Relaxed surfaces of GeLi2Mn2O5 (Pnma)

Miller indices refer to the conventional cell with roughly a = 5.0 Å, b = 16.9 Å, c = 5.5 Å. A slab's termination, or an adsorbate's site, needn't be the most stable one. Unless it was free, the lattice is the bulk crystal's, which may come from another functional.

A (100) slab (16 Ge, 32 Li, 32 Mn and 80 O atoms), relaxed in r2SCAN:
160
Lattice="5.6843 0 0 0 17.1812 0 0 0 30.9591" pbc="T T F"
Ge 0.32 4.295 6.624
Li 3.317 2.545 7.337
Li 3.317 6.046 7.337
O 2.413 11.387 7.35
O 2.413 14.384 7.35
O 5.245 2.836 7.529
O 5.245 5.754 7.529
Mn 0.449 1.017 7.626
O 2.152 4.295 7.613
Mn 0.449 7.573 7.626
O 2.428 0.877 7.651
O 2.428 7.713 7.651
Mn 3.239 9.514 7.662
Li 0.456 11.173 7.671
Ge 3.194 12.886 7.73
O 4.979 12.886 7.712
Li 0.456 14.599 7.671
Mn 3.238 16.258 7.662
O 5.271 9.421 7.892
O 5.27 16.351 7.891
Li 5.09 2.721 9.448
Ge 2.325 4.295 9.353
Li 5.091 5.87 9.449
O 3.295 12.886 9.59
O 0.331 11.367 9.722
Ge 5.13 12.886 9.73
O 0.331 14.405 9.721
Mn 2.367 0.923 9.795
O 0.29 0.968 9.841
O 0.29 7.623 9.841
Mn 2.368 7.667 9.795
Mn 5.238 9.431 9.795
O 3.227 9.544 9.819
O 3.226 16.227 9.818
Mn 5.237 16.342 9.795
O 3.172 2.868 9.894
O 3.172 5.722 9.894
O 0.633 4.295 10.05
Li 2.246 11.187 9.97
Li 2.246 14.585 9.97
O 4.892 12.886 11.646
O 5.279 9.499 11.715
O 5.279 16.274 11.715
Li 3.297 2.648 11.817
Ge 0.367 4.296 11.813
Li 3.297 5.942 11.817
O 2.338 11.398 11.932
O 2.338 14.374 11.932
Li 0.391 11.226 12.006
Li 0.391 14.546 12.006
Mn 0.379 0.937 12.056
O 2.411 0.981 12.083
O 2.411 7.61 12.083
Mn 0.379 7.654 12.056
Mn 3.248 9.482 12.057
Mn 3.247 16.29 12.057
O 5.198 2.857 12.244
O 5.198 5.734 12.244
Ge 3.19 12.886 12.157
O 2.073 4.295 12.413
O 3.446 12.886 13.97
O 0.282 11.4 14.092
O 0.282 14.372 14.093
Li 5.063 2.605 14.169
Ge 2.331 4.295 14.196
Li 5.063 5.986 14.17
O 3.173 9.517 14.246
O 3.173 16.255 14.246
O 0.29 0.924 14.334
Mn 2.348 0.912 14.268
O 0.29 7.667 14.334
Mn 2.348 7.679 14.268
Li 2.231 11.169 14.355
Li 2.231 14.602 14.355
Mn 5.152 9.503 14.466
Ge 5.166 12.886 14.462
Mn 5.152 16.268 14.466
O 3.165 2.837 14.589
O 3.164 5.754 14.589
O 0.593 4.295 14.706
O 4.873 12.886 16.253
O 2.301 11.427 16.37
O 2.302 14.344 16.37
Mn 0.314 0.913 16.493
Ge 0.301 4.295 16.497
Mn 0.314 7.678 16.493
Li 3.235 2.579 16.604
Li 3.235 6.012 16.604
O 5.176 9.515 16.625
O 5.176 16.257 16.625
O 2.293 0.926 16.713
O 2.293 7.664 16.713
Mn 3.118 9.502 16.691
Mn 3.118 16.27 16.691
Li 0.403 11.195 16.79
Ge 3.135 12.886 16.763
Li 0.403 14.577 16.789
O 5.184 2.81 16.867
O 5.184 5.781 16.866
O 2.02 4.295 16.989
O 3.393 12.886 18.546
O 0.268 11.448 18.715
O 0.268 14.325 18.715
Ge 2.276 4.295 18.802
Mn 2.218 0.892 18.902
Mn 2.219 7.699 18.902
Mn 5.087 9.527 18.903
O 3.055 9.571 18.876
O 3.055 16.2 18.876
Mn 5.087 16.245 18.903
Li 5.075 2.636 18.953
O 3.128 2.808 19.027
O 3.128 5.783 19.027
Li 5.075 5.956 18.954
Li 2.169 11.239 19.142
Ge 5.099 12.886 19.146
Li 2.169 14.533 19.142
O 0.187 0.908 19.244
O 0.187 7.683 19.244
O 0.574 4.296 19.313
O 4.833 12.886 20.909
Li 3.22 2.596 20.989
Li 3.22 5.994 20.99
O 2.24 0.954 21.14
O 2.24 7.636 21.141
O 5.176 9.558 21.118
O 2.294 11.459 21.065
O 2.294 14.313 21.065
O 5.176 16.214 21.118
Mn 0.228 0.84 21.164
O 5.135 2.776 21.238
Ge 0.336 4.295 21.229
O 5.136 5.815 21.238
Mn 0.229 7.751 21.165
Mn 3.099 9.514 21.164
Mn 3.098 16.258 21.164
O 2.171 4.295 21.369
Li 0.376 11.311 21.511
Li 0.375 14.46 21.51
Ge 3.142 12.886 21.606
O 0.195 0.831 23.067
O 0.196 7.76 23.068
O 0.487 4.295 23.247
Ge 2.272 4.295 23.229
Mn 2.227 0.923 23.297
Li 5.01 2.583 23.288
Li 5.01 6.008 23.288
Mn 2.228 7.667 23.297
O 3.038 9.468 23.309
Mn 5.017 9.608 23.334
O 3.314 12.886 23.346
Mn 5.017 16.164 23.333
O 3.038 16.304 23.308
O 0.221 11.427 23.43
O 0.221 14.345 23.43
O 3.053 2.797 23.609
O 3.053 5.793 23.61
Li 2.149 11.136 23.622
Li 2.149 14.636 23.622
Ge 5.146 12.886 24.336

A (100) slab (16 Ge, 32 Li, 32 Mn and 80 O atoms), relaxed in r2SCAN:
160
Lattice="5.6843 0 0 0 17.1812 0 0 0 30.9737" pbc="T T F"
Ge 2.446 4.296 6.638
Li 5.148 2.547 7.351
Li 5.147 6.044 7.352
O 0.323 11.388 7.4
O 0.323 14.384 7.4
O 3.213 2.837 7.537
O 3.213 5.755 7.537
Mn 2.369 1.004 7.623
O 0.6 4.295 7.624
Mn 2.369 7.588 7.623
O 0.377 0.887 7.665
O 0.377 7.704 7.664
Mn 5.23 9.483 7.717
Li 2.285 11.179 7.693
O 3.434 12.886 7.745
Li 2.285 14.593 7.693
Mn 5.229 16.29 7.717
Ge 5.221 12.886 7.772
O 3.186 9.44 7.924
O 3.185 16.332 7.924
Ge 0.394 4.295 9.36
Li 3.319 2.725 9.466
Li 3.319 5.866 9.466
O 5.097 12.886 9.633
O 2.378 11.365 9.749
O 2.378 14.407 9.749
Mn 0.372 0.926 9.813
Mn 0.373 7.665 9.813
Mn 3.166 9.445 9.828
Ge 3.261 12.886 9.755
Mn 3.166 16.327 9.828
O 2.457 0.956 9.851
O 5.233 2.866 9.899
O 5.233 5.725 9.899
O 2.457 7.635 9.851
O 5.194 9.535 9.87
O 5.194 16.237 9.87
Li 0.46 11.19 10.007
Li 0.46 14.582 10.007
O 2.08 4.295 10.062
O 3.467 12.886 11.672
Li 5.065 2.644 11.822
Ge 2.305 4.295 11.831
Li 5.065 5.947 11.821
O 3.111 9.513 11.751
O 3.112 16.259 11.751
Li 2.282 11.23 12.026
O 0.335 11.4 11.97
O 0.335 14.372 11.97
Li 2.282 14.542 12.025
Mn 2.314 0.93 12.073
O 0.283 0.991 12.09
O 0.283 7.599 12.09
Mn 2.314 7.661 12.073
Mn 5.146 9.466 12.084
Mn 5.147 16.306 12.084
Ge 5.165 12.886 12.192
O 3.158 2.856 12.258
O 3.158 5.735 12.258
O 0.588 4.295 12.405
O 4.869 12.886 14
O 2.336 11.405 14.106
O 2.337 14.367 14.105
Li 3.25 2.606 14.186
Ge 0.289 4.295 14.182
Li 3.25 5.985 14.186
Mn 0.293 0.905 14.307
O 2.346 0.922 14.346
Mn 0.293 7.686 14.307
O 2.347 7.669 14.346
O 5.141 9.519 14.291
O 5.141 16.252 14.291
Li 0.389 11.176 14.387
Li 0.39 14.595 14.387
Mn 3.146 16.255 14.45
Mn 3.146 9.517 14.45
Ge 3.144 12.886 14.473
O 5.143 2.838 14.579
O 5.143 5.753 14.579
O 2.02 4.295 14.707
O 3.391 12.886 16.267
O 0.269 11.428 16.395
O 0.269 14.344 16.395
Mn 2.266 0.926 16.524
Ge 2.268 4.295 16.501
Mn 2.266 7.664 16.523
Li 5.022 2.586 16.586
Li 5.022 6.005 16.587
O 3.065 9.512 16.628
O 3.065 16.26 16.628
O 0.27 0.929 16.683
O 0.27 7.662 16.683
Mn 5.119 9.496 16.667
Mn 5.119 16.276 16.666
Li 2.161 11.196 16.787
Ge 5.122 12.886 16.792
Li 2.161 14.576 16.788
O 3.075 2.814 16.868
O 3.075 5.776 16.868
O 0.542 4.295 16.973
O 4.823 12.886 18.569
O 2.253 11.447 18.716
O 2.253 14.325 18.716
Ge 0.247 4.295 18.782
Mn 0.265 0.875 18.889
Li 3.129 2.639 18.948
Li 3.129 5.951 18.948
Mn 0.265 7.715 18.889
Mn 3.097 9.521 18.901
O 5.129 9.582 18.883
O 5.129 16.19 18.883
Mn 3.097 16.251 18.901
O 5.077 2.81 19.003
O 5.077 5.781 19.003
Ge 3.106 12.886 19.142
O 2.3 0.922 19.223
O 2.3 7.668 19.223
Li 0.347 11.234 19.152
Li 0.347 14.538 19.152
O 1.944 4.295 19.302
O 3.331 12.886 20.912
Li 4.952 2.6 20.967
Li 4.952 5.991 20.966
O 0.217 0.944 21.104
Mn 2.246 0.854 21.146
O 0.217 7.646 21.104
Mn 2.246 7.736 21.146
O 2.954 9.546 21.123
O 0.178 11.456 21.075
O 0.178 14.316 21.074
O 2.955 16.225 21.123
O 3.034 2.775 21.225
Ge 2.15 4.295 21.219
O 3.033 5.816 21.225
Mn 5.039 9.516 21.16
Mn 5.039 16.256 21.16
O 0.315 4.295 21.34
Li 2.092 11.315 21.508
Li 2.092 14.457 21.508
Ge 5.017 12.886 21.613
O 2.226 0.849 23.05
O 2.226 7.741 23.05
Ge 0.19 4.295 23.201
O 1.978 4.295 23.228
Mn 0.182 0.892 23.256
Li 3.126 2.588 23.28
Li 3.126 6.002 23.28
Mn 0.182 7.699 23.256
O 5.035 9.478 23.309
O 4.812 12.886 23.35
O 5.035 16.294 23.309
Mn 3.043 9.593 23.351
O 2.198 11.426 23.436
O 2.198 14.345 23.437
Mn 3.043 16.177 23.35
O 5.088 2.797 23.573
O 5.088 5.793 23.573
Li 0.264 11.137 23.622
Li 0.264 14.634 23.622
Ge 2.966 12.886 24.336
